Relaxed structures: P-421c Pd4Se(100) on Pmc21 InGaN2(100) [wurtzite (11-20)]

1 cell of Pd4Se(100) on 1 of InGaN2(100), with [010] along [001]; the film is strained by +3.7% and +3.0% in the plane and −3.6% along its normal. The learned potential PET-MAD placed the film on the substrate, for up to three pairs of terminations. DFT then relaxed up to 6 Å on each side of the interface, with the rest of the substrate held and the rest of the film rigid, and the same atoms of each slab alone.

The interface (14 Ga, 14 In, 28 N, 20 Pd and 5 Se atoms), relaxed in r2SCAN+rVV10:
81
Lattice="5.4497 0 0 0 5.8485 0 0 0 50.4" pbc="T T F"
N 1.891 2.066 7.642
N 4.616 3.784 7.638
Ga 0.09 2.215 7.965
Ga 2.816 3.635 7.964
In 2.705 0.974 9.277
In 5.43 4.876 9.275
N 4.872 1.088 9.382
N 2.149 4.763 9.382
N 1.956 2.067 11.004
N 4.682 3.783 11.002
Ga 0.01 2.002 11.055
Ga 2.736 3.847 11.054
In 2.726 1.012 12.69
N 4.896 1.078 12.69
In 0.001 4.837 12.69
N 2.172 4.771 12.69
Ga 0.007 1.987 14.36
N 1.951 2.085 14.36
N 4.676 3.763 14.36
Ga 2.732 3.862 14.36
In 2.726 1.012 16.031
N 4.896 1.078 16.031
In 0.001 4.837 16.031
N 2.172 4.771 16.031
Ga 0.007 1.987 17.701
N 1.951 2.085 17.701
N 4.676 3.763 17.701
Ga 2.732 3.862 17.701
In 2.726 1.012 19.372
N 4.896 1.078 19.372
In 0.001 4.837 19.372
N 2.172 4.771 19.372
Ga 0.007 1.987 21.042
N 1.951 2.085 21.042
N 4.676 3.763 21.042
Ga 2.732 3.862 21.042
In 2.726 1.012 22.713
N 4.896 1.078 22.713
In 0.001 4.837 22.713
N 2.172 4.771 22.713
Ga 0.007 1.987 24.384
N 1.951 2.085 24.384
N 4.676 3.763 24.384
Ga 2.732 3.862 24.384
N 4.885 1.077 26.028
N 2.158 4.776 26.023
In 2.716 1.013 26.071
In 5.442 4.841 26.061
Ga 5.436 1.991 27.684
N 1.928 2.09 27.743
N 4.643 3.754 27.725
Ga 2.704 3.866 27.682
N 4.797 1.037 29.246
N 2.082 4.84 29.238
In 5.362 4.806 29.431
In 2.657 1.084 29.497
Pd 0.345 1.402 31.037
Pd 2.213 3.719 30.997
Pd 4.831 3.749 31.738
Pd 3.531 0.144 31.977
Se 2.137 1.987 32.707
Pd 0.826 5.569 33.224
Pd 0.234 2.633 34.024
Pd 3.021 3.925 33.987
Pd 3.477 0.965 34.57
Se 4.997 4.799 35.182
Pd 1.025 0.837 35.884
Pd 1.569 3.856 36.374
Pd 4.293 2.762 36.534
Pd 3.746 5.688 37.066
Se 2.292 1.854 37.721
Pd 0.84 5.68 38.426
Pd 0.307 2.7 38.913
Pd 3.07 3.857 39.025
Pd 3.504 0.909 39.561
Se 5.059 4.704 40.314
Pd 0.877 0.833 41.11
Pd 1.578 3.666 41.38
Pd 4.262 2.703 41.558
Pd 3.486 5.625 41.972
Se 2.361 1.804 42.769

The strained slab of P-421c Pd4Se(100) alone (20 Pd and 5 Se atoms), relaxed in r2SCAN+rVV10:
25
Lattice="5.4497 0 0 0 5.8485 0 0 0 25.6" pbc="T T F"
Pd 0.173 1.629 7.048
Pd 1.17 4.888 7.516
Pd 3.226 0.671 7.571
Se 2.109 2.739 7.756
Pd 4.121 3.975 7.799
Pd 5.276 0.379 9.317
Pd 0.415 3.01 9.664
Pd 3.1 2.158 9.965
Pd 2.712 5.108 9.991
Se 4.962 4.749 11.098
Pd 1.065 0.936 11.641
Pd 1.551 3.852 12.178
Pd 4.274 2.759 12.338
Pd 3.727 5.685 12.87
Se 2.273 1.85 13.525
Pd 0.821 5.676 14.23
Pd 0.288 2.697 14.717
Pd 3.051 3.853 14.829
Pd 3.486 0.905 15.365
Se 5.04 4.701 16.118
Pd 0.859 0.83 16.914
Pd 1.559 3.663 17.184
Pd 4.243 2.7 17.362
Pd 3.467 5.622 17.776
Se 2.342 1.801 18.573

The interface (14 Ga, 14 In, 28 N, 20 Pd and 5 Se atoms), relaxed in r2SCAN+rVV10:
81
Lattice="5.4497 0 0 0 5.8485 0 0 0 48" pbc="T T F"
N 4.89 1.085 6.575
N 2.165 4.765 6.576
In 2.839 0.889 6.684
In 0.112 4.96 6.681
Ga 0.002 1.978 8.193
N 1.946 2.096 8.185
N 4.671 3.754 8.183
Ga 2.727 3.872 8.193
In 2.729 1.014 9.892
N 4.904 1.08 9.892
In 0.004 4.834 9.892
N 2.178 4.769 9.893
Ga 0.007 1.987 11.552
N 1.951 2.085 11.552
N 4.676 3.763 11.552
Ga 2.732 3.862 11.552
In 2.726 1.012 13.223
N 4.896 1.078 13.223
In 0.001 4.837 13.223
N 2.172 4.771 13.223
Ga 0.007 1.987 14.893
N 1.951 2.085 14.893
N 4.676 3.763 14.893
Ga 2.732 3.862 14.893
In 2.726 1.012 16.564
N 4.896 1.078 16.564
In 0.001 4.837 16.564
N 2.172 4.771 16.564
Ga 0.007 1.987 18.235
N 1.951 2.085 18.235
N 4.676 3.763 18.235
Ga 2.732 3.862 18.235
In 2.726 1.012 19.905
N 4.896 1.078 19.905
In 0.001 4.837 19.905
N 2.172 4.771 19.905
Ga 0.007 1.987 21.576
N 1.951 2.085 21.576
N 4.676 3.763 21.576
Ga 2.732 3.862 21.576
In 2.726 1.012 23.246
N 4.896 1.078 23.246
In 0.001 4.837 23.246
N 2.172 4.771 23.246
Ga 0.009 1.998 24.896
N 1.949 2.085 24.909
Ga 2.739 3.851 24.887
N 4.685 3.776 24.951
N 4.857 1.061 26.525
N 2.151 4.784 26.513
In 2.71 0.998 26.594
In 5.435 4.848 26.667
N 1.844 2.142 28.142
Ga 2.663 3.861 28.14
Ga 5.387 1.976 28.16
N 4.592 3.734 28.334
Pd 0.701 4.564 29.667
Pd 2.174 1.149 29.918
Pd 4.849 0.963 30.304
Pd 3.784 3.389 30.506
Se 2.326 5.111 31.419
Pd 0.896 2.853 31.865
Pd 3.173 1.273 32.617
Pd 0.351 5.76 32.624
Pd 3.632 4.03 33.182
Se 5.158 2.036 33.856
Pd 1.146 3.97 34.51
Pd 1.698 1.098 35.011
Pd 4.422 0.004 35.171
Pd 3.875 2.93 35.702
Se 2.421 4.945 36.358
Pd 0.969 2.922 37.062
Pd 0.435 5.791 37.55
Pd 3.199 1.099 37.662
Pd 3.633 4 38.198
Se 5.188 1.947 38.95
Pd 1.006 3.924 39.747
Pd 1.707 0.909 40.016
Pd 4.391 5.794 40.194
Pd 3.615 2.868 40.608
Se 2.49 4.895 41.406

The interface (14 Ga, 14 In, 28 N, 20 Pd and 5 Se atoms), relaxed in r2SCAN+rVV10:
81
Lattice="5.4497 0 0 0 5.8485 0 0 0 48" pbc="T T F"
N 1.891 2.066 6.7
N 4.616 3.784 6.696
Ga 0.09 2.215 7.023
Ga 2.816 3.635 7.022
In 2.705 0.974 8.335
In 5.43 4.876 8.333
N 4.872 1.088 8.44
N 2.149 4.763 8.44
Ga 0.01 2.002 10.113
N 1.956 2.067 10.062
Ga 2.736 3.847 10.112
N 4.682 3.783 10.06
In 2.726 1.012 11.748
N 4.896 1.078 11.748
In 0.001 4.837 11.748
N 2.172 4.771 11.748
Ga 0.007 1.987 13.418
N 1.951 2.085 13.418
N 4.676 3.763 13.418
Ga 2.732 3.862 13.418
In 2.726 1.012 15.089
N 4.896 1.078 15.089
In 0.001 4.837 15.089
N 2.172 4.771 15.089
Ga 0.007 1.987 16.759
N 1.951 2.085 16.759
N 4.676 3.763 16.759
Ga 2.732 3.862 16.759
In 2.726 1.012 18.43
N 4.896 1.078 18.43
In 0.001 4.837 18.43
N 2.172 4.771 18.43
Ga 0.007 1.987 20.1
N 1.951 2.085 20.1
N 4.676 3.763 20.1
Ga 2.732 3.862 20.1
In 2.726 1.012 21.771
N 4.896 1.078 21.771
In 0.001 4.837 21.771
N 2.172 4.771 21.771
Ga 0.007 1.987 23.441
N 1.951 2.085 23.441
N 4.676 3.763 23.441
Ga 2.732 3.862 23.441
In 2.714 0.992 25.108
N 4.879 1.067 25.069
N 2.165 4.754 25.099
In 5.444 4.83 25.142
Ga 5.424 2.006 26.688
N 1.915 2.069 26.788
Ga 2.722 3.841 26.771
N 4.67 3.771 26.831
N 4.77 0.969 28.203
In 2.524 0.903 28.441
N 2.11 4.685 28.381
In 5.424 4.707 28.654
Se 4.793 1.908 29.927
Pd 3.31 3.94 30.159
Pd 2.872 0.97 31.063
Pd 0.104 5.767 31.214
Pd 0.916 2.958 31.384
Se 2.161 4.87 32.367
Pd 3.79 3.054 32.758
Pd 4.098 0.013 33.548
Pd 1.345 1.131 33.585
Pd 0.802 3.981 34.114
Se 4.786 2.004 34.798
Pd 3.343 3.966 35.441
Pd 2.793 1.04 35.976
Pd 0.069 5.795 36.136
Pd 0.616 2.873 36.667
Se 2.124 4.887 37.225
Pd 3.974 1.727 38.303
Pd 4.362 4.572 38.332
Pd 1.206 0.799 38.63
Pd 1.777 3.46 39.054
Se 4.949 1.11 40.467
Pd 2.939 5.688 40.521
Pd 3.839 3.169 40.79
Pd 0.446 4.824 40.901
Pd 1.423 2.194 41.301

The strained slab of P-421c Pd4Se(100) alone (20 Pd and 5 Se atoms), relaxed in r2SCAN+rVV10:
25
Lattice="5.4497 0 0 0 5.8485 0 0 0 25.6" pbc="T T F"
Se 4.766 2.039 7.039
Pd 3.634 4.062 7.826
Pd 2.859 1.159 8.261
Pd 0.054 0.182 8.446
Pd 0.703 2.982 8.791
Se 2.043 4.97 9.434
Pd 3.595 2.913 10.256
Pd 4.074 5.772 10.77
Pd 1.387 1.128 10.864
Pd 0.872 4.004 11.39
Se 4.828 1.957 12.08
Pd 3.366 3.97 12.72
Pd 2.816 1.043 13.254
Pd 0.092 5.798 13.414
Pd 0.639 2.876 13.946
Se 2.147 4.89 14.504
Pd 3.997 1.73 15.582
Pd 4.385 4.575 15.611
Pd 1.229 0.802 15.909
Pd 1.8 3.463 16.333
Se 4.971 1.113 17.746
Pd 2.962 5.691 17.799
Pd 3.862 3.172 18.069
Pd 0.469 4.827 18.18
Pd 1.446 2.197 18.579
